Relaxed structures from a DFT study of Nb on S's site in free-standing monolayer 2H-WS2

They can include metastable forms and reference structures, such as a clean host or a free molecule. Learned potentials proposed many of the starting structures, and made any amorphous part.

A slab (NbS161W81, charge +1), relaxed in r2SCAN+rVV10:
243
Lattice="28.5298 0 0 -14.2649 24.7075 0 0 0 19" pbc="T T F"
S -0.004 1.828 7.733
S -1.579 4.667 7.84
S -12.597 23.752 7.84
S 3.171 1.839 7.928
S 25.288 1.795 7.853
S 1.593 4.572 7.928
S 12.613 23.748 7.853
S 6.34 1.841 8.004
S 9.51 1.836 8.039
S 19.011 1.832 8.031
S 22.173 1.838 7.988
S 4.759 4.578 8.001
S 7.924 4.578 8.037
S 17.425 4.577 8.042
S 20.59 4.578 8.012
S 23.755 4.582 7.954
S -3.182 7.342 7.968
S 3.179 7.315 8.004
S 6.342 7.319 8.037
S 19.009 7.323 8.032
S 22.178 7.329 8.002
S 0.012 7.364 7.956
S -4.761 10.076 8.011
S -1.585 10.087 8
S 1.596 10.081 8.014
S 4.76 10.063 8.039
S 17.428 10.065 8.043
S 20.597 10.069 8.027
S -6.342 12.814 8.029
S -3.169 12.821 8.025
S 0.006 12.822 8.029
S 3.177 12.816 8.042
S 15.845 12.806 8.043
S 19.016 12.809 8.035
S 11.091 15.548 8.042
S 14.261 15.546 8.032
S 17.434 15.549 8.027
S -7.923 15.553 8.029
S -4.751 15.559 8.033
S -1.58 15.562 8.039
S 1.591 15.561 8.046
S -9.504 18.292 8.011
S -6.332 18.298 8.025
S -3.163 18.304 8.039
S 0.006 18.305 8.047
S 6.34 18.298 8.045
S 9.508 18.293 8.031
S 12.674 18.288 8.011
S 15.851 18.288 8.002
S -11.082 21.026 7.968
S -7.907 21.037 8
S -4.743 21.047 8.029
S -1.578 21.05 8.046
S 4.753 21.046 8.042
S 7.918 21.037 8.02
S 11.094 21.028 7.988
S 14.26 21.027 7.953
S -9.467 23.781 7.956
S -6.322 23.795 8.014
S -3.163 23.796 8.042
S 3.166 23.794 8.045
S 6.328 23.791 8.02
S 9.474 23.772 7.97
S 12.678 1.834 8.053
S 15.845 1.833 8.05
S 11.092 4.577 8.054
S 14.259 4.577 8.055
S 9.508 7.319 8.054
S 12.674 7.319 8.058
S 15.842 7.32 8.05
S 7.925 10.062 8.054
S 11.091 10.062 8.058
S 14.259 10.062 8.054
S 6.342 12.808 8.053
S 9.508 12.806 8.055
S 12.675 12.804 8.05
S 4.759 15.556 8.051
S 7.925 15.551 8.05
S 3.173 18.303 8.05
S 1.588 21.05 8.05
S 0.002 23.796 8.051
W -1.588 2.749 9.288
W -14.263 24.704 9.288
W 1.477 2.683 9.443
W 3.173 0.006 9.463
W 25.368 0.004 9.461
W 4.72 2.741 9.543
W 23.803 2.751 9.505
W -3.161 5.478 9.49
W 0.007 5.49 9.463
W 3.148 5.462 9.543
W -1.585 8.234 9.535
W -12.686 21.977 9.49
W -9.512 21.963 9.535
W 12.699 21.984 9.505
W 6.335 0.002 9.554
W 9.506 0.002 9.595
W 12.679 0.002 9.612
W 15.853 0.003 9.613
W 19.026 0.005 9.596
W 22.199 0.008 9.556
W 7.908 2.743 9.591
W 11.088 2.746 9.612
W 14.263 2.747 9.617
W 17.438 2.748 9.605
W 20.613 2.749 9.576
W 6.325 5.482 9.59
W 9.501 5.487 9.613
W 12.675 5.49 9.62
W 15.848 5.491 9.613
W 19.022 5.491 9.592
W 22.196 5.489 9.553
W -4.752 8.232 9.558
W 1.584 8.231 9.554
W 4.745 8.222 9.591
W 7.917 8.229 9.613
W 11.089 8.233 9.621
W 14.262 8.234 9.618
W 17.434 8.235 9.605
W 20.605 8.234 9.584
W -6.34 10.979 9.586
W -3.17 10.98 9.575
W 0.001 10.979 9.577
W 3.17 10.977 9.595
W 6.337 10.975 9.612
W 9.507 10.977 9.62
W 12.677 10.979 9.618
W 15.848 10.98 9.61
W 19.019 10.98 9.599
W -7.926 13.726 9.595
W -4.755 13.726 9.592
W -1.584 13.726 9.594
W 1.587 13.725 9.602
W 4.757 13.725 9.612
W 7.925 13.724 9.617
W 11.095 13.725 9.613
W 14.264 13.726 9.605
W 17.433 13.726 9.599
W -9.512 16.473 9.586
W -6.34 16.472 9.592
W -3.169 16.472 9.6
W 0.003 16.473 9.607
W 3.174 16.473 9.613
W 6.344 16.472 9.613
W 9.514 16.473 9.605
W 12.682 16.473 9.592
W 15.849 16.473 9.584
W -11.097 19.221 9.558
W -7.926 19.218 9.575
W -4.755 19.218 9.594
W -1.583 19.219 9.607
W 1.589 19.219 9.613
W 4.761 19.22 9.609
W 7.932 19.22 9.596
W 11.103 19.222 9.576
W 14.267 19.223 9.553
W -6.341 21.964 9.577
W -3.17 21.965 9.602
W 0.003 21.965 9.613
W 3.176 21.966 9.609
W 6.349 21.967 9.59
W 9.522 21.966 9.556
S -1.527 4.487 10.986
S -12.727 23.887 10.986
S 3.051 1.803 11.051
S 6.291 1.824 11.126
S 22.24 1.845 11.107
S 25.482 1.821 11.054
S 1.502 4.486 11.051
S 4.712 4.551 11.124
S 20.628 4.577 11.137
S 23.812 4.568 11.079
S -3.153 7.283 11.088
S -0.009 7.285 11.078
S 3.14 7.282 11.126
S 22.206 7.31 11.127
S -1.585 10.044 11.125
S 1.576 10.046 11.139
S -4.748 10.051 11.135
S -3.17 12.801 11.15
S -9.52 18.316 11.135
S -6.349 18.307 11.15
S 12.693 18.321 11.137
S 15.849 18.321 11.127
S -11.119 21.081 11.088
S -7.944 21.058 11.125
S 7.95 21.064 11.143
S 11.133 21.084 11.107
S 14.277 21.083 11.078
S -9.545 23.803 11.078
S -6.362 23.795 11.139
S 6.367 23.806 11.143
S 9.551 23.816 11.085
S 12.734 23.903 11.054
S 9.488 1.828 11.162
S 12.674 1.831 11.177
S 15.856 1.834 11.175
S 19.041 1.837 11.155
S 7.901 4.565 11.162
S 11.084 4.572 11.178
S 14.265 4.576 11.18
S 17.446 4.578 11.167
S 6.319 7.305 11.162
S 9.498 7.314 11.179
S 12.677 7.319 11.183
S 15.854 7.321 11.176
S 19.03 7.319 11.157
S 4.742 10.048 11.162
S 7.917 10.058 11.178
S 11.092 10.064 11.183
S 14.266 10.067 11.179
S 17.439 10.066 11.168
S 20.611 10.06 11.152
S -6.339 12.806 11.154
S -0.003 12.799 11.154
S 3.166 12.802 11.166
S 6.337 12.806 11.177
S 9.51 12.811 11.18
S 12.682 12.815 11.176
S 15.852 12.815 11.168
S 19.021 12.812 11.16
S -7.929 15.56 11.154
S -4.758 15.555 11.158
S -1.587 15.552 11.163
S 1.585 15.553 11.17
S 4.758 15.556 11.176
S 7.931 15.56 11.175
S 11.102 15.565 11.167
S 14.269 15.567 11.157
S 17.433 15.565 11.152
S -3.175 18.303 11.163
S 0 18.302 11.172
S 3.176 18.305 11.174
S 6.352 18.31 11.169
S 9.526 18.317 11.155
S -1.588 21.049 11.17
S -4.767 21.051 11.154
S 1.591 21.051 11.174
S 4.771 21.056 11.165
S -3.18 23.794 11.166
S 0.001 23.795 11.176
S 3.183 23.799 11.169
Nb -0.444 1.574 11.267

A slab (NbS71W36, net moment 1 μB), relaxed in rev-vdW-DF2:
108
Lattice="19.0394 0 0 -9.5197 16.4886 0 0 0 19" pbc="T T F"
S 0.001 1.832 7.684
S 3.181 1.837 7.846
S 15.801 1.809 7.772
S -1.58 4.648 7.788
S 1.595 4.583 7.845
S -7.87 15.544 7.793
S 7.881 15.527 7.774
S 6.347 1.84 7.91
S 9.515 1.838 7.922
S 12.681 1.844 7.895
S 4.765 4.583 7.908
S 7.932 4.583 7.93
S 11.099 4.584 7.922
S 14.269 4.585 7.881
S -3.181 7.338 7.894
S 3.181 7.324 7.911
S 6.348 7.327 7.931
S 9.517 7.328 7.933
S 12.688 7.331 7.919
S 0.009 7.358 7.877
S -4.763 10.076 7.917
S -1.587 10.084 7.907
S 1.592 10.081 7.912
S 4.764 10.07 7.925
S 7.933 10.071 7.926
S 11.105 10.073 7.922
S -6.343 12.814 7.899
S -3.167 12.82 7.908
S 0 12.824 7.912
S 3.167 12.812 7.907
S 6.352 12.808 7.9
S 9.519 12.814 7.887
S 4.712 15.544 7.852
S -4.73 15.565 7.88
S -1.581 15.574 7.912
S 1.573 15.572 7.905
W 19.02 0.022 9.26
W 17.462 2.72 9.258
W 3.176 0.012 9.409
W 1.507 2.702 9.377
W 14.306 2.746 9.439
W -3.16 5.479 9.436
W 0.01 5.492 9.406
W -7.941 13.762 9.442
W 7.945 13.766 9.444
W 6.336 16.483 9.366
W 6.345 0.003 9.478
W 9.519 0.002 9.491
W 12.694 0.003 9.461
W 4.735 2.746 9.467
W 7.926 2.748 9.499
W 11.11 2.749 9.492
W 3.158 5.475 9.467
W 6.34 5.493 9.501
W 9.519 5.496 9.506
W 12.699 5.492 9.486
W -4.756 8.24 9.488
W -1.584 8.241 9.467
W 1.588 8.241 9.477
W 4.756 8.238 9.501
W 7.932 8.245 9.508
W 11.107 8.245 9.502
W -6.348 10.998 9.491
W -3.173 10.992 9.488
W 0.001 10.991 9.487
W 3.175 10.991 9.493
W 6.349 10.996 9.496
W 9.519 11.001 9.491
W -4.761 13.744 9.471
W -1.586 13.742 9.487
W 1.588 13.741 9.484
W 4.763 13.741 9.463
S -1.523 4.48 10.948
S 3.067 1.822 10.999
S 12.732 1.833 11.038
S 16.004 1.796 10.973
S 1.523 4.493 10.998
S 14.314 4.563 11.03
S -3.155 7.295 11.038
S -0.002 7.296 11.024
S -6.365 12.856 11.043
S 6.367 12.86 11.042
S 9.522 12.864 11.036
S -4.786 15.588 11.026
S 4.788 15.59 11.005
S -7.987 15.681 10.952
S 7.97 15.714 10.976
S 6.315 1.831 11.057
S 9.522 1.831 11.069
S 4.731 4.564 11.055
S 7.926 4.576 11.078
S 11.119 4.576 11.07
S 3.155 7.3 11.057
S 6.339 7.324 11.08
S 9.522 7.329 11.082
S 12.704 7.321 11.067
S -4.758 10.076 11.064
S -1.586 10.066 11.057
S 1.585 10.068 11.062
S 4.759 10.078 11.072
S 7.936 10.089 11.075
S 11.106 10.088 11.07
S -3.181 12.83 11.058
S 0.002 12.825 11.061
S 3.184 12.833 11.056
S -1.593 15.575 11.061
S 1.6 15.578 11.054
Nb -0.339 1.638 11.316

A slab (NbS161W81, net moment 1 μB), relaxed in r2SCAN+rVV10:
243
Lattice="28.5298 0 0 -14.2649 24.7075 0 0 0 19" pbc="T T F"
S 0 1.83 7.69
S 25.295 1.807 7.785
S -1.58 4.646 7.798
S 12.628 23.749 7.786
S -12.616 23.761 7.799
S 3.182 1.832 7.851
S 6.345 1.837 7.932
S 22.175 1.84 7.917
S 1.593 4.584 7.851
S 4.762 4.579 7.924
S 23.762 4.582 7.898
S -3.179 7.336 7.915
S 3.178 7.322 7.932
S 22.183 7.326 7.949
S 0.008 7.357 7.896
S -1.586 10.083 7.943
S 1.592 10.081 7.949
S 15.851 18.294 7.949
S -11.086 21.032 7.915
S -7.911 21.037 7.943
S 7.912 21.031 7.94
S 11.097 21.03 7.917
S 14.264 21.033 7.899
S -9.474 23.781 7.896
S -6.324 23.791 7.948
S 6.319 23.789 7.94
S 9.462 23.764 7.873
S 9.513 1.833 7.968
S 12.68 1.833 7.982
S 15.846 1.833 7.98
S 19.012 1.833 7.961
S 7.928 4.578 7.963
S 11.095 4.577 7.983
S 14.263 4.577 7.987
S 17.43 4.578 7.977
S 20.596 4.579 7.951
S 6.343 7.322 7.963
S 9.511 7.321 7.983
S 12.679 7.321 7.991
S 15.847 7.322 7.988
S 19.014 7.323 7.974
S -4.759 10.072 7.958
S 4.759 10.067 7.969
S 7.927 10.066 7.983
S 11.095 10.065 7.991
S 14.263 10.065 7.992
S 17.432 10.066 7.986
S 20.601 10.068 7.974
S -6.342 12.813 7.976
S -3.171 12.818 7.969
S 0.002 12.82 7.967
S 3.174 12.816 7.974
S 6.342 12.81 7.983
S 9.51 12.809 7.988
S 12.679 12.808 7.988
S 15.848 12.809 7.986
S 19.018 12.81 7.982
S -7.925 15.554 7.976
S -4.754 15.557 7.977
S -1.584 15.56 7.977
S 1.586 15.559 7.979
S 4.756 15.555 7.981
S 7.925 15.552 7.981
S 11.094 15.551 7.978
S 14.264 15.551 7.975
S 17.435 15.552 7.974
S -9.506 18.295 7.958
S -6.335 18.297 7.969
S -3.167 18.301 7.977
S 0.001 18.302 7.981
S 3.168 18.3 7.979
S 6.336 18.295 7.971
S 9.509 18.294 7.961
S 12.678 18.292 7.951
S -4.746 21.044 7.967
S -1.582 21.047 7.979
S 1.582 21.046 7.978
S 4.747 21.042 7.965
S -3.164 23.793 7.974
S -0.001 23.794 7.981
S 3.162 23.792 7.971
W -0.015 0.023 9.254
W 26.956 2.721 9.252
W 3.17 0.01 9.404
W 1.507 2.7 9.365
W 23.804 2.743 9.442
W -3.156 5.473 9.438
W 0.009 5.485 9.404
W -12.688 21.983 9.438
W 12.693 21.989 9.442
W 11.089 24.705 9.369
W 6.336 0.002 9.488
W 9.507 0.001 9.527
W 12.679 0.001 9.543
W 15.851 0.001 9.541
W 19.022 0.002 9.521
W 22.194 0.003 9.472
W 4.726 2.742 9.468
W 7.912 2.743 9.519
W 11.089 2.745 9.541
W 14.264 2.746 9.547
W 17.439 2.746 9.536
W 20.615 2.745 9.508
W 3.153 5.467 9.468
W 6.328 5.484 9.514
W 9.503 5.488 9.54
W 15.851 5.49 9.548
W 19.025 5.489 9.531
W 22.2 5.485 9.497
W -4.748 8.228 9.505
W -1.582 8.231 9.479
W 1.584 8.231 9.488
W 4.746 8.225 9.519
W 7.919 8.231 9.54
W 17.437 8.235 9.546
W 20.609 8.232 9.529
W -6.338 10.978 9.533
W -3.168 10.978 9.52
W 0.001 10.978 9.516
W 3.169 10.978 9.527
W 6.337 10.976 9.542
W 19.021 10.98 9.544
W -7.925 13.726 9.541
W -4.755 13.725 9.537
W -1.584 13.725 9.534
W 1.586 13.725 9.537
W 4.755 13.725 9.543
W 7.925 13.726 9.547
W 11.095 13.728 9.548
W 14.265 13.729 9.547
W 17.435 13.728 9.544
W -9.512 16.476 9.533
W -6.341 16.473 9.537
W -3.17 16.472 9.54
W 0.001 16.472 9.542
W 3.171 16.472 9.543
W 6.341 16.472 9.541
W 9.512 16.475 9.537
W 12.681 16.477 9.532
W 15.849 16.477 9.529
W -11.098 19.227 9.505
W -7.927 19.22 9.52
W -4.756 19.218 9.534
W -1.585 19.218 9.542
W 1.586 19.218 9.542
W 4.757 19.218 9.535
W 7.928 19.219 9.521
W 11.1 19.226 9.508
W 14.265 19.229 9.497
W -9.512 21.967 9.479
W -6.342 21.964 9.516
W -3.171 21.963 9.537
W 0.001 21.963 9.543
W 3.172 21.963 9.535
W 6.343 21.964 9.511
W 9.514 21.965 9.473
W 12.677 5.49 9.551
W 11.091 8.234 9.552
W 14.264 8.235 9.554
W 9.508 10.979 9.551
W 12.679 10.981 9.554
W 15.85 10.981 9.552
S -1.521 4.474 10.932
S -12.735 23.898 10.933
S 3.057 1.818 10.981
S 22.24 1.832 11.035
S 25.501 1.8 10.957
S 1.517 4.483 10.981
S 4.716 4.553 11.047
S 23.816 4.555 11.022
S -3.148 7.279 11.035
S -0.003 7.28 11.017
S -11.12 21.087 11.035
S 11.121 21.09 11.036
S 14.268 21.093 11.022
S -9.546 23.811 11.017
S 9.546 23.814 10.999
S 12.724 23.93 10.957
S 6.294 1.827 11.054
S 9.49 1.829 11.091
S 12.674 1.83 11.106
S 15.857 1.83 11.104
S 19.041 1.83 11.084
S 7.902 4.567 11.087
S 11.084 4.572 11.107
S 14.265 4.574 11.111
S 17.446 4.573 11.101
S 20.63 4.569 11.075
S 3.145 7.282 11.054
S 6.321 7.305 11.087
S 9.499 7.314 11.107
S 12.677 7.318 11.115
S 15.854 7.319 11.112
S 19.032 7.315 11.098
S 22.209 7.304 11.072
S -4.745 10.048 11.081
S -1.582 10.042 11.067
S 1.579 10.045 11.073
S 4.744 10.049 11.092
S 7.917 10.059 11.107
S 11.091 10.064 11.115
S 14.265 10.066 11.116
S 17.44 10.065 11.11
S 20.613 10.058 11.098
S -6.337 12.806 11.099
S -3.168 12.801 11.093
S -0.001 12.799 11.092
S 3.167 12.802 11.099
S 6.337 12.807 11.107
S 9.509 12.813 11.112
S 12.68 12.816 11.113
S 15.851 12.816 11.11
S 19.022 12.812 11.106
S -7.928 15.562 11.099
S -4.757 15.556 11.101
S -1.585 15.552 11.102
S 1.585 15.553 11.104
S 4.757 15.557 11.105
S 7.929 15.562 11.104
S 11.099 15.568 11.102
S 14.266 15.57 11.099
S 17.432 15.568 11.098
S -9.52 18.32 11.081
S -6.348 18.309 11.093
S -3.174 18.304 11.102
S 0 18.302 11.105
S 3.175 18.305 11.103
S 6.348 18.31 11.095
S 9.521 18.32 11.084
S 12.687 18.327 11.075
S 15.845 18.327 11.073
S -1.588 21.049 11.103
S 1.59 21.05 11.103
S -7.943 21.062 11.067
S -4.766 21.053 11.091
S 4.768 21.055 11.089
S 7.945 21.064 11.064
S -6.361 23.798 11.073
S -3.179 23.794 11.098
S 0.001 23.794 11.105
S 3.181 23.795 11.095
S 6.365 23.802 11.064
Nb -0.318 1.65 11.31

A slab (NbS71W36, charge -1, net moment 2 μB), relaxed in rev-vdW-DF2:
108
Lattice="19.0394 0 0 -9.5197 16.4886 0 0 0 19" pbc="T T F"
S 0 1.839 7.675
S 3.213 1.83 7.787
S 15.828 1.831 7.789
S -1.586 4.604 7.812
S 1.585 4.605 7.811
S -7.865 15.538 7.753
S -4.712 15.549 7.83
S 4.713 15.549 7.831
S 7.865 15.539 7.753
S 6.362 1.839 7.869
S 9.52 1.835 7.89
S 12.678 1.839 7.869
S 4.768 4.59 7.871
S 7.937 4.587 7.899
S 11.103 4.587 7.899
S 14.272 4.59 7.871
S -3.178 7.329 7.889
S 0 7.35 7.865
S 3.178 7.329 7.889
S 6.349 7.335 7.905
S 9.52 7.336 7.912
S 12.691 7.335 7.905
S -4.761 10.073 7.903
S -1.588 10.076 7.894
S 1.588 10.076 7.894
S 4.762 10.073 7.903
S 7.933 10.078 7.904
S 11.107 10.078 7.904
S -6.345 12.812 7.876
S -3.164 12.812 7.883
S 0 12.816 7.89
S 3.165 12.812 7.884
S 6.345 12.812 7.877
S 9.52 12.822 7.863
S -1.574 15.565 7.878
S 1.575 15.565 7.879
W 0.001 0.019 9.227
W -1.547 2.701 9.317
W 1.549 2.701 9.315
W 3.196 0.006 9.36
W 6.351 -0.001 9.437
W 12.689 -0.001 9.438
W 15.843 0.006 9.361
W 4.75 2.742 9.419
W 14.29 2.743 9.42
W -3.159 5.474 9.436
W 0 5.49 9.401
W 3.159 5.474 9.436
W -4.756 13.743 9.44
W 4.756 13.743 9.441
W -7.933 13.772 9.417
W 7.934 13.773 9.417
W 7.932 2.747 9.464
W 11.108 2.747 9.464
W 6.342 5.495 9.468
W 9.52 5.499 9.48
W 12.697 5.495 9.468
W -4.755 8.24 9.477
W -1.584 8.238 9.46
W 1.584 8.238 9.46
W 4.756 8.24 9.478
W 7.931 8.251 9.484
W 11.109 8.251 9.484
W -6.346 11.002 9.473
W -3.171 10.991 9.471
W 0 10.988 9.47
W 3.172 10.991 9.472
W 6.347 11.002 9.474
W 9.52 11.008 9.467
W -1.585 13.738 9.461
W 1.586 13.738 9.461
W 0 16.486 9.46
S -7.976 15.726 10.932
S 7.978 15.727 10.933
S 3.066 1.813 10.952
S 6.318 1.828 11.017
S 9.52 1.828 11.038
S 12.721 1.828 11.017
S 15.973 1.814 10.953
S -1.527 4.476 10.963
S 1.527 4.476 10.963
S 4.735 4.556 11.017
S 7.925 4.574 11.045
S 11.114 4.574 11.045
S 14.304 4.556 11.017
S -3.157 7.295 11.032
S 0 7.294 11.016
S 3.157 7.295 11.032
S -4.759 10.08 11.049
S -1.585 10.067 11.043
S 1.585 10.067 11.043
S 4.759 10.08 11.049
S -3.18 12.833 11.034
S 0 12.825 11.041
S 3.181 12.833 11.035
S -6.362 12.867 11.021
S 6.363 12.867 11.022
S 9.52 12.878 11.007
S -4.779 15.589 10.989
S -1.594 15.576 11.029
S 1.594 15.576 11.03
S 4.779 15.59 10.991
S 6.339 7.323 11.052
S 9.52 7.331 11.058
S 12.7 7.323 11.052
S 7.935 10.096 11.051
S 11.105 10.096 11.05
Nb 0.007 1.56 11.325

A slab (NbS161W81, charge -1, net moment 2 μB), relaxed in r2SCAN+rVV10:
243
Lattice="28.5298 0 0 -14.2649 24.7075 0 0 0 19" pbc="T T F"
S 0 1.84 7.676
S 3.216 1.827 7.783
S 25.315 1.827 7.783
S -1.586 4.607 7.807
S 1.585 4.607 7.808
S -12.613 23.757 7.754
S -9.458 23.769 7.841
S 9.459 23.769 7.842
S 12.613 23.759 7.755
S 6.365 1.834 7.879
S 9.524 1.831 7.927
S 12.685 1.831 7.948
S 15.846 1.831 7.948
S 19.006 1.831 7.927
S 22.165 1.834 7.879
S 4.767 4.588 7.878
S 7.935 4.582 7.923
S 11.1 4.58 7.949
S 17.429 4.58 7.948
S 20.594 4.582 7.922
S 23.762 4.588 7.877
S -3.175 7.329 7.903
S 0 7.347 7.882
S 3.175 7.328 7.905
S 6.344 7.33 7.932
S 22.185 7.331 7.93
S -4.757 10.071 7.946
S -1.587 10.078 7.932
S 1.588 10.077 7.933
S 4.757 10.07 7.948
S -9.506 18.295 7.937
S -6.332 18.292 7.946
S 6.333 18.292 7.948
S 9.507 18.295 7.939
S 12.678 18.298 7.929
S 15.851 18.298 7.928
S -11.088 21.031 7.886
S -7.906 21.03 7.91
S -4.741 21.037 7.936
S 4.742 21.037 7.937
S 7.907 21.031 7.911
S 11.089 21.032 7.888
S 14.265 21.042 7.869
S -6.312 23.783 7.906
S -3.157 23.787 7.938
S 0 23.788 7.949
S 3.158 23.787 7.939
S 6.313 23.783 7.907
S 14.265 4.58 7.957
S 9.514 7.327 7.954
S 12.681 7.326 7.965
S 15.848 7.326 7.965
S 19.015 7.328 7.952
S 7.927 10.071 7.961
S 11.096 10.071 7.97
S 14.265 10.071 7.973
S 17.433 10.071 7.969
S 20.602 10.071 7.959
S -6.341 12.812 7.963
S -3.171 12.814 7.957
S 0 12.816 7.954
S 3.171 12.814 7.958
S 6.341 12.812 7.965
S 9.511 12.813 7.969
S 12.68 12.814 7.971
S 15.849 12.814 7.971
S 19.019 12.813 7.968
S -7.924 15.553 7.96
S -4.753 15.553 7.961
S -1.584 15.554 7.962
S 1.585 15.554 7.963
S 4.754 15.553 7.963
S 7.924 15.554 7.962
S 11.094 15.556 7.959
S 14.265 15.557 7.958
S 17.435 15.555 7.958
S -3.165 18.295 7.956
S 0.001 18.296 7.96
S 3.166 18.295 7.957
S -1.58 21.04 7.951
S 1.581 21.04 7.951
W 0.001 0.025 9.215
W 3.189 0.009 9.347
W 25.342 0.011 9.349
W -1.556 2.702 9.295
W 1.557 2.701 9.295
W 6.346 -0.001 9.437
W 22.185 0 9.438
W 4.746 2.738 9.409
W 23.784 2.739 9.409
W -3.156 5.467 9.427
W -0.001 5.476 9.391
W 3.155 5.465 9.429
W -12.68 21.995 9.407
W -9.507 21.967 9.44
W 9.508 21.968 9.442
W 12.682 21.996 9.408
W 9.513 -0.002 9.487
W 12.681 -0.001 9.508
W 15.849 -0.001 9.509
W 19.017 -0.001 9.487
W 7.922 2.742 9.473
W 11.094 2.744 9.504
W 14.265 2.745 9.514
W 17.436 2.744 9.504
W 20.609 2.742 9.473
W 6.333 5.485 9.473
W 9.506 5.489 9.505
W 12.679 5.491 9.52
W 15.851 5.491 9.52
W 19.023 5.489 9.504
W 22.196 5.485 9.471
W -4.747 8.226 9.49
W -1.582 8.226 9.468
W 1.582 8.226 9.469
W 4.747 8.225 9.492
W 7.92 8.233 9.512
W 11.093 8.236 9.526
W 14.265 8.238 9.531
W 17.437 8.236 9.525
W 20.61 8.233 9.51
W -6.336 10.977 9.519
W -3.167 10.976 9.509
W 0 10.975 9.503
W 3.167 10.975 9.51
W 6.336 10.977 9.521
W 9.508 10.982 9.53
W 12.679 10.985 9.535
W 15.85 10.985 9.534
W 19.022 10.982 9.529
W -7.924 13.728 9.527
W -4.754 13.724 9.524
W -1.584 13.723 9.521
W 1.585 13.723 9.522
W 4.754 13.724 9.525
W 7.924 13.728 9.529
W 11.095 13.732 9.53
W 14.265 13.734 9.53
W 17.435 13.732 9.529
W -9.511 16.479 9.515
W -6.339 16.472 9.519
W -3.169 16.469 9.523
W 0 16.469 9.525
W 3.169 16.469 9.524
W 6.339 16.472 9.521
W 9.511 16.479 9.517
W 12.68 16.484 9.512
W 15.85 16.484 9.511
W -11.096 19.232 9.481
W -7.923 19.22 9.494
W -4.753 19.216 9.51
W -1.584 19.214 9.519
W 1.585 19.215 9.52
W 4.754 19.216 9.511
W 7.924 19.22 9.496
W 11.097 19.233 9.483
W 14.265 19.239 9.472
W -6.336 21.961 9.48
W -3.168 21.96 9.505
W 0 21.96 9.514
W 3.169 21.96 9.506
W 6.337 21.962 9.481
S 3.062 1.815 10.923
S 25.469 1.818 10.923
S -1.529 4.463 10.937
S 1.526 4.461 10.938
S -12.727 23.944 10.902
S 12.73 23.947 10.903
S 6.302 1.825 11.003
S 22.228 1.826 11.003
S 4.723 4.543 10.999
S 23.806 4.545 10.998
S 7.904 4.563 11.046
S 20.626 4.564 11.045
S -3.149 7.273 11.024
S -0.001 7.27 11.004
S 3.148 7.272 11.025
S -11.115 21.101 11.006
S -7.94 21.067 11.034
S 7.941 21.068 11.036
S 11.117 21.102 11.008
S 14.266 21.112 10.99
S -9.537 23.816 10.969
S -6.358 23.799 11.031
S 6.358 23.8 11.032
S 9.538 23.817 10.971
S 9.493 1.827 11.051
S 12.675 1.828 11.072
S 15.855 1.829 11.072
S 19.037 1.828 11.051
S 11.085 4.57 11.072
S 14.265 4.572 11.081
S 17.445 4.57 11.072
S 6.322 7.299 11.055
S 9.499 7.312 11.077
S 12.676 7.317 11.088
S 15.854 7.317 11.088
S 19.031 7.312 11.076
S 22.207 7.3 11.053
S -4.745 10.045 11.068
S -1.581 10.038 11.056
S 1.58 10.038 11.057
S 4.744 10.044 11.07
S 7.917 10.057 11.084
S 11.091 10.064 11.093
S 14.265 10.067 11.096
S 17.439 10.065 11.092
S 20.613 10.057 11.082
S -6.337 12.806 11.086
S -3.167 12.799 11.081
S 0 12.796 11.078
S 3.167 12.799 11.082
S 6.337 12.806 11.088
S 9.509 12.815 11.092
S 12.68 12.82 11.094
S 15.85 12.82 11.094
S 19.022 12.815 11.091
S -7.927 15.565 11.083
S -4.756 15.557 11.085
S -1.585 15.552 11.086
S 1.585 15.552 11.087
S 4.756 15.557 11.087
S 7.928 15.565 11.085
S 11.098 15.575 11.082
S 14.265 15.578 11.08
S 17.432 15.574 11.081
S -9.518 18.327 11.059
S -6.346 18.312 11.071
S -3.173 18.305 11.08
S 0 18.302 11.084
S 3.173 18.305 11.081
S 6.346 18.313 11.072
S 9.519 18.328 11.061
S 12.686 18.339 11.051
S 15.845 18.339 11.05
S -1.588 21.05 11.076
S 1.588 21.05 11.076
S -4.764 21.054 11.061
S 4.764 21.055 11.062
S -3.178 23.794 11.063
S 0 23.793 11.073
S 3.178 23.794 11.064
Nb 0.003 1.567 11.324
